Relaxed structures: P6/mmm ZrB2(10-11) on P-3m1 TiSe2(0001)

4 cells of ZrB2(10-11) on 5 of TiSe2(0001), with [1-210] along [1-100]; the film is strained by −1.1% and −2.9% in the plane and +0.5% along its normal. The learned potential PET-MAD placed the film on the substrate, for up to three pairs of terminations. DFT then relaxed up to 6 Å on each side of the interface, with the rest of the substrate held and the rest of the film rigid, and the same atoms of each slab alone.

The interface (48 B, 20 Se, 10 Ti and 24 Zr atoms), relaxed in r2SCAN+rVV10:
102
Lattice="0 6.1421 0 -8.8654 -3.0711 0 0 0 35.84" pbc="T T F"
Se -7.095 -2.047 6.587
Se -5.322 1.023 6.587
Se -1.775 1.024 6.587
Se -3.548 4.095 6.587
Se -0.002 4.095 6.587
Ti -7.101 -0.011 8.105
Ti -3.554 -0.011 8.105
Ti -5.327 3.06 8.105
Ti -1.781 3.06 8.105
Ti -0.008 6.131 8.105
Se -5.322 -1.021 9.626
Se -7.095 2.05 9.626
Se -3.549 2.05 9.626
Se -0.003 2.05 9.626
Se -1.776 5.121 9.626
Se -5.29 1.031 12.513
Se -3.546 4.088 12.48
Se -7.157 -1.979 12.645
Se -8.825 1 12.643
Se -1.716 1.065 12.568
Ti -3.464 -0.008 14.009
Ti -5.342 3.117 13.995
Ti -1.886 3.124 14.011
Ti -6.9 0.074 14.067
Ti -0.055 6.038 14.089
Se -3.577 2.065 15.521
Se -5.206 -1.014 15.553
Se -7.108 2.083 15.659
Se -1.74 5.063 15.673
Se -0.077 2.044 16
B -1.078 2.005 17.91
B -1.032 5.066 17.893
Zr -3.568 -1.053 18.03
Zr -7.899 -2.63 18.092
Zr -7.891 0.492 18.111
B -5.408 0.474 18.075
B -5.411 3.549 18.089
Zr -3.554 2.009 18.206
B -1.567 0.466 18.538
B -1.568 3.544 18.544
B -5.989 -1.061 18.617
B -5.965 2.014 18.635
B -7.13 -1.062 20.01
B -2.696 0.47 19.99
B -7.126 2.01 20.026
B -2.696 3.55 19.993
Zr -0.744 2.008 20.369
Zr -0.752 5.079 20.395
Zr -5.185 0.472 20.455
Zr -5.183 3.549 20.461
B -7.683 -2.597 20.72
B -3.242 -1.061 20.708
B -7.682 0.473 20.718
B -3.239 2.01 20.73
B -8.79 -2.594 22.198
B -4.341 -1.06 22.219
B -8.79 0.473 22.198
B -4.343 2.01 22.22
Zr -6.854 -1.06 22.572
Zr -2.411 0.475 22.56
Zr -6.86 2.01 22.576
Zr -2.411 3.546 22.56
B -4.902 0.475 22.93
B -0.469 2.01 22.93
B -4.902 3.546 22.93
B -0.469 5.082 22.93
B -6.011 0.475 24.387
B -1.578 2.01 24.387
B -6.011 3.546 24.387
B -1.578 5.081 24.387
Zr -8.485 -2.595 24.743
Zr -4.052 -1.059 24.743
Zr -8.485 0.476 24.743
Zr -4.052 2.012 24.743
B -6.547 -1.06 25.1
B -2.114 0.476 25.1
B -6.547 2.011 25.1
B -2.114 3.547 25.1
B -7.646 -1.06 26.577
B -3.213 0.475 26.577
B -7.646 2.011 26.577
B -3.213 3.546 26.577
Zr -5.705 0.476 26.889
Zr -1.272 2.011 26.889
Zr -5.705 3.547 26.889
Zr -1.272 5.082 26.889
B -8.196 -2.595 27.279
B -3.763 -1.06 27.279
B -8.196 0.476 27.279
B -3.763 2.011 27.279
B -4.898 -1.06 28.823
B -0.465 0.476 28.823
B -4.898 2.012 28.823
B -0.465 3.547 28.823
Zr -7.377 -1.059 29.078
Zr -2.945 0.476 29.078
Zr -7.377 2.012 29.078
Zr -2.945 3.547 29.078
B -5.498 0.473 29.321
B -1.065 2.009 29.321
B -5.498 3.544 29.321
B -1.065 5.08 29.321

The strained slab of P6/mmm ZrB2(10-11) alone (48 B and 24 Zr atoms), relaxed in r2SCAN+rVV10:
72
Lattice="0 6.1421 0 -8.8654 -3.0711 0 0 0 25.6" pbc="T T F"
B -5.318 0.481 7.125
B -0.885 2.017 7.125
B -5.318 3.552 7.125
B -0.885 5.088 7.125
Zr -7.901 -2.589 7.323
Zr -3.468 -1.053 7.323
Zr -7.901 0.482 7.323
Zr -3.468 2.018 7.323
B -5.92 -1.051 7.666
B -1.487 0.485 7.666
B -5.92 2.02 7.666
B -1.487 3.555 7.666
B -7.088 -1.052 9.141
B -2.655 0.484 9.141
B -7.088 2.02 9.141
B -2.655 3.555 9.141
Zr -5.152 0.483 9.562
Zr -0.719 2.019 9.562
Zr -5.152 3.554 9.562
Zr -0.719 5.09 9.562
B -7.645 -2.587 9.859
B -3.213 -1.052 9.859
B -7.645 0.484 9.858
B -3.212 2.019 9.858
B -8.752 -2.586 11.354
B -4.319 -1.051 11.354
B -8.752 0.485 11.354
B -4.319 2.02 11.354
Zr -6.821 -1.05 11.708
Zr -2.388 0.486 11.708
Zr -6.821 2.021 11.708
Zr -2.388 3.557 11.708
B -4.873 0.485 12.073
B -0.441 2.021 12.073
B -4.873 3.556 12.073
B -0.441 5.092 12.073
B -5.982 0.485 13.53
B -1.55 2.021 13.53
B -5.982 3.556 13.53
B -1.55 5.092 13.53
Zr -8.456 -2.584 13.886
Zr -4.024 -1.049 13.886
Zr -8.456 0.487 13.886
Zr -4.024 2.022 13.886
B -6.519 -1.049 14.243
B -2.086 0.486 14.243
B -6.519 2.022 14.243
B -2.086 3.557 14.243
B -7.617 -1.05 15.72
B -3.185 0.485 15.72
B -7.617 2.021 15.72
B -3.185 3.557 15.72
Zr -5.676 0.486 16.032
Zr -1.244 2.022 16.032
Zr -5.676 3.557 16.032
Zr -1.244 5.093 16.032
B -8.168 -2.585 16.422
B -3.735 -1.05 16.422
B -8.168 0.486 16.422
B -3.735 2.022 16.422
B -4.87 -1.049 17.966
B -0.437 0.486 17.966
B -4.87 2.022 17.966
B -0.437 3.557 17.966
Zr -7.349 -1.049 18.221
Zr -2.916 0.487 18.221
Zr -7.349 2.022 18.221
Zr -2.916 3.558 18.221
B -5.469 0.484 18.464
B -1.037 2.019 18.464
B -5.469 3.555 18.464
B -1.037 5.09 18.464
